Relaxed structures from a DFT study of CH2CC adsorbed on Al/Rh-terminated RhAl(110)

They can include metastable forms and reference structures, such as a clean host or a free molecule. Learned potentials proposed many of the starting structures, and made any amorphous part.

A slab (Al32C3H2Rh32), relaxed in rev-vdW-DF2 with the first 32 atoms held:
69
Lattice="10.3569 0 0 -3.4523 9.7646 0 0 0 22.5" pbc="T T F"
Rh 0.863 1.221 6
Al 3.452 1.221 6
Rh 6.042 1.221 6
Al 8.631 1.221 6
Al 0 3.662 6
Rh 2.589 3.662 6
Al 5.178 3.662 6
Rh 7.768 3.662 6
Rh -0.863 6.103 6
Al 1.726 6.103 6
Rh 4.315 6.103 6
Al 6.905 6.103 6
Al -1.726 8.544 6
Rh 0.863 8.544 6
Al 3.452 8.544 6
Rh 6.042 8.544 6
Al 0 0 8.114
Rh 2.589 0 8.114
Al 5.178 0 8.114
Rh 7.768 0 8.114
Rh -0.863 2.441 8.114
Al 1.726 2.441 8.114
Rh 4.315 2.441 8.114
Al 6.905 2.441 8.114
Al -1.726 4.882 8.114
Rh 0.863 4.882 8.114
Al 3.452 4.882 8.114
Rh 6.042 4.882 8.114
Rh -2.589 7.324 8.114
Al 0 7.324 8.114
Rh 2.589 7.324 8.114
Al 5.179 7.324 8.114
Rh 0.858 1.224 10.181
Al 3.448 1.204 10.238
Rh 6.043 1.217 10.188
Al 8.635 1.235 10.24
Al 5.175 3.649 10.245
Al -0.012 3.653 10.24
Rh 2.588 3.655 10.182
Rh 7.731 3.688 10.212
Rh -0.859 6.102 10.188
Rh 4.307 6.109 10.227
Al 6.915 6.111 10.245
Rh 0.905 8.514 10.204
Rh 6.048 8.548 10.182
Al -1.712 8.554 10.238
Al 1.721 6.092 10.26
Al 3.461 8.552 10.26
Rh 7.784 0.024 12.245
Rh 4.311 2.405 12.241
Rh 9.484 2.448 12.248
Rh 0.846 4.859 12.245
Rh -2.557 7.339 12.241
Rh -0.858 9.761 12.239
Rh 6.043 4.881 12.322
Al 6.918 2.436 12.44
Al 3.38 4.767 12.358
Al -1.717 4.872 12.44
Al -0.004 7.343 12.442
Rh 2.558 7.346 12.395
Al 5.263 7.43 12.358
Al 1.707 9.763 12.442
Al 0.027 0.039 12.477
Al 1.699 2.403 12.478
C 4.876 5.706 13.691
C 3.827 6.448 13.978
C 2.785 7.184 14.579
H 1.985 6.619 15.063
H 3.051 8.127 15.064

A slab (Al32C3H2Rh32), relaxed in rev-vdW-DF2 with the first 32 atoms held:
69
Lattice="10.3569 0 0 -3.4523 9.7646 0 0 0 22.5" pbc="T T F"
Rh 0.863 1.221 6
Al 3.452 1.221 6
Rh 6.042 1.221 6
Al 8.631 1.221 6
Al 0 3.662 6
Rh 2.589 3.662 6
Al 5.178 3.662 6
Rh 7.768 3.662 6
Rh -0.863 6.103 6
Al 1.726 6.103 6
Rh 4.315 6.103 6
Al 6.905 6.103 6
Al -1.726 8.544 6
Rh 0.863 8.544 6
Al 3.452 8.544 6
Rh 6.042 8.544 6
Al 0 0 8.114
Rh 2.589 0 8.114
Al 5.178 0 8.114
Rh 7.768 0 8.114
Rh -0.863 2.441 8.114
Al 1.726 2.441 8.114
Rh 4.315 2.441 8.114
Al 6.905 2.441 8.114
Al -1.726 4.882 8.114
Rh 0.863 4.882 8.114
Al 3.452 4.882 8.114
Rh 6.042 4.882 8.114
Rh -2.589 7.324 8.114
Al 0 7.324 8.114
Rh 2.589 7.324 8.114
Al 5.179 7.324 8.114
Rh 0.865 1.22 10.195
Al 3.456 1.222 10.237
Rh 6.062 1.216 10.213
Al 8.637 1.219 10.235
Al 0.002 3.671 10.216
Rh 2.584 3.667 10.184
Al 5.176 3.659 10.247
Rh 7.758 3.654 10.207
Rh -0.854 6.099 10.18
Al 1.725 6.1 10.249
Rh 4.302 6.105 10.179
Al 6.905 6.099 10.233
Al -1.729 8.548 10.25
Rh 0.87 8.538 10.183
Al 3.446 8.54 10.231
Rh 6.038 8.546 10.199
Rh 4.299 2.444 12.246
Rh 0.84 4.85 12.246
Rh 6.025 4.903 12.242
Rh -2.569 7.299 12.237
Rh 2.603 7.334 12.248
Rh -0.831 9.75 12.246
Rh 7.826 0.007 12.302
Rh -0.815 2.378 12.252
Al 5.198 0.029 12.419
Al 3.443 4.874 12.414
Al 8.611 4.856 12.421
Al 0.01 7.305 12.402
Al 5.202 7.324 12.39
Al 1.732 2.411 12.453
Al 6.786 2.553 12.669
Al -3.321 9.685 12.744
C 8.19 1.654 13.722
C 8.737 0.518 14.181
C 6.292 9.672 14.915
H 6.289 8.591 15.057
H -0.069 0.495 15.663

A slab (Al32C3H2Rh32), relaxed in rev-vdW-DF2 with the first 32 atoms held:
69
Lattice="10.3569 0 0 -3.4523 9.7646 0 0 0 22.5" pbc="T T F"
Rh 0.863 1.221 6
Al 3.452 1.221 6
Rh 6.042 1.221 6
Al 8.631 1.221 6
Al 0 3.662 6
Rh 2.589 3.662 6
Al 5.178 3.662 6
Rh 7.768 3.662 6
Rh -0.863 6.103 6
Al 1.726 6.103 6
Rh 4.315 6.103 6
Al 6.905 6.103 6
Al -1.726 8.544 6
Rh 0.863 8.544 6
Al 3.452 8.544 6
Rh 6.042 8.544 6
Al 0 0 8.114
Rh 2.589 0 8.114
Al 5.178 0 8.114
Rh 7.768 0 8.114
Rh -0.863 2.441 8.114
Al 1.726 2.441 8.114
Rh 4.315 2.441 8.114
Al 6.905 2.441 8.114
Al -1.726 4.882 8.114
Rh 0.863 4.882 8.114
Al 3.452 4.882 8.114
Rh 6.042 4.882 8.114
Rh -2.589 7.324 8.114
Al 0 7.324 8.114
Rh 2.589 7.324 8.114
Al 5.179 7.324 8.114
Rh 0.864 1.228 10.182
Al 3.464 1.23 10.24
Rh 6.077 1.196 10.211
Al 8.634 1.234 10.244
Al 5.173 3.648 10.24
Al 0.004 3.679 10.237
Rh 2.593 3.659 10.181
Rh 7.765 3.666 10.188
Rh -0.906 6.133 10.204
Al 1.711 6.094 10.237
Rh 4.309 6.099 10.182
Rh 0.858 8.545 10.188
Al 3.44 8.537 10.244
Rh 6.049 8.539 10.227
Al 6.895 6.096 10.261
Al -1.722 8.555 10.261
Rh 2.605 0.024 12.245
Rh 4.324 2.435 12.249
Rh -0.86 2.479 12.241
Rh 0.856 4.887 12.239
Rh 6.024 4.86 12.245
Rh 2.555 7.309 12.241
Rh 7.763 0.003 12.321
Al 5.167 0.012 12.44
Al 0.071 0.116 12.358
Al 6.89 2.448 12.44
Al -1.708 4.886 12.442
Al 5.092 7.218 12.358
Rh -2.559 7.303 12.395
Al 0.002 7.306 12.442
Al 1.752 2.48 12.478
Al 3.424 4.845 12.478
C 5.477 8.943 13.689
C 6.526 8.202 13.977
C 7.567 7.467 14.58
H 7.3 6.524 15.064
H -1.99 8.032 15.063

A slab (Al32C3H2Rh32), relaxed in rev-vdW-DF2 with the first 32 atoms held:
69
Lattice="10.3569 0 0 -3.4523 9.7646 0 0 0 22.5" pbc="T T F"
Rh 0.863 1.221 6
Al 3.452 1.221 6
Rh 6.042 1.221 6
Al 8.631 1.221 6
Al 0 3.662 6
Rh 2.589 3.662 6
Al 5.178 3.662 6
Rh 7.768 3.662 6
Rh -0.863 6.103 6
Al 1.726 6.103 6
Rh 4.315 6.103 6
Al 6.905 6.103 6
Al -1.726 8.544 6
Rh 0.863 8.544 6
Al 3.452 8.544 6
Rh 6.042 8.544 6
Al 0 0 8.114
Rh 2.589 0 8.114
Al 5.178 0 8.114
Rh 7.768 0 8.114
Rh -0.863 2.441 8.114
Al 1.726 2.441 8.114
Rh 4.315 2.441 8.114
Al 6.905 2.441 8.114
Al -1.726 4.882 8.114
Rh 0.863 4.882 8.114
Al 3.452 4.882 8.114
Rh 6.042 4.882 8.114
Rh -2.589 7.324 8.114
Al 0 7.324 8.114
Rh 2.589 7.324 8.114
Al 5.179 7.324 8.114
Rh 0.854 1.222 10.173
Al 3.459 1.218 10.222
Rh 6.05 1.209 10.184
Al 8.624 1.22 10.247
Rh 2.594 3.648 10.172
Al 5.188 3.654 10.235
Rh 7.781 3.664 10.199
Al 1.734 6.094 10.243
Rh 4.31 6.123 10.201
Al 6.917 6.102 10.234
Al -1.739 8.549 10.228
Rh 0.879 8.531 10.199
Rh 6.025 8.555 10.177
Al -0.001 3.663 10.254
Rh -0.848 6.096 10.26
Al 3.448 8.538 10.256
Rh 2.591 0.032 12.22
Rh 4.342 2.405 12.242
Rh 9.494 2.434 12.241
Rh 6.07 4.872 12.231
Rh 7.72 7.35 12.223
Rh 1.029 4.776 12.278
Rh 4.299 9.736 12.26
Al 0.002 0.007 12.416
Al 1.758 2.405 12.432
Al 6.911 2.431 12.419
Al 3.561 4.806 12.426
Rh 2.588 7.197 12.362
Al 5.164 7.31 12.434
Al -0.089 7.442 12.379
Al 1.726 9.738 12.445
Al -1.725 4.916 12.672
C 1.233 6.508 13.739
C 0.257 5.779 14.171
C -0.99 5.292 14.66
H -0.94 4.273 15.068
H -1.546 5.975 15.313

A slab (Al32C3H2Rh32), relaxed in rev-vdW-DF2 with the first 32 atoms held:
69
Lattice="10.3569 0 0 -3.4523 9.7646 0 0 0 22.5" pbc="T T F"
Rh 0.863 1.221 6
Al 3.452 1.221 6
Rh 6.042 1.221 6
Al 8.631 1.221 6
Al 0 3.662 6
Rh 2.589 3.662 6
Al 5.178 3.662 6
Rh 7.768 3.662 6
Rh -0.863 6.103 6
Al 1.726 6.103 6
Rh 4.315 6.103 6
Al 6.905 6.103 6
Al -1.726 8.544 6
Rh 0.863 8.544 6
Al 3.452 8.544 6
Rh 6.042 8.544 6
Al 0 0 8.114
Rh 2.589 0 8.114
Al 5.178 0 8.114
Rh 7.768 0 8.114
Rh -0.863 2.441 8.114
Al 1.726 2.441 8.114
Rh 4.315 2.441 8.114
Al 6.905 2.441 8.114
Al -1.726 4.882 8.114
Rh 0.863 4.882 8.114
Al 3.452 4.882 8.114
Rh 6.042 4.882 8.114
Rh -2.589 7.324 8.114
Al 0 7.324 8.114
Rh 2.589 7.324 8.114
Al 5.179 7.324 8.114
Rh 0.883 1.211 10.231
Al 3.461 1.224 10.239
Rh 6.04 1.222 10.181
Al 8.624 1.231 10.228
Rh 2.591 3.646 10.197
Al 0 3.656 10.234
Rh 7.753 3.673 10.179
Rh -0.886 6.111 10.198
Al 1.737 6.091 10.241
Rh 4.327 6.098 10.189
Rh 0.867 8.547 10.188
Al 3.46 8.535 10.231
Rh 6.071 8.534 10.2
Al 5.176 3.666 10.251
Al 6.903 6.1 10.271
Al -1.716 8.537 10.252
Rh 4.316 2.429 12.241
Rh 9.43 2.496 12.23
Rh 0.875 4.842 12.239
Rh 2.628 7.305 12.248
Rh 4.306 9.755 12.228
Al 10.258 0.071 12.343
Rh 6.042 4.885 12.272
Rh -0.74 9.643 12.287
Al 6.884 2.435 12.432
Al -1.73 4.913 12.447
Al 3.451 4.87 12.446
Al 0.095 7.243 12.392
Al 5.202 7.328 12.435
Rh -2.526 7.357 12.376
Al 1.776 9.739 12.428
Al 1.702 2.434 12.574
C 1.422 0.874 13.815
C -2.06 9.373 14.103
C -2.465 8.07 14.496
H -1.693 7.468 14.988
H 6.936 8.03 15.035
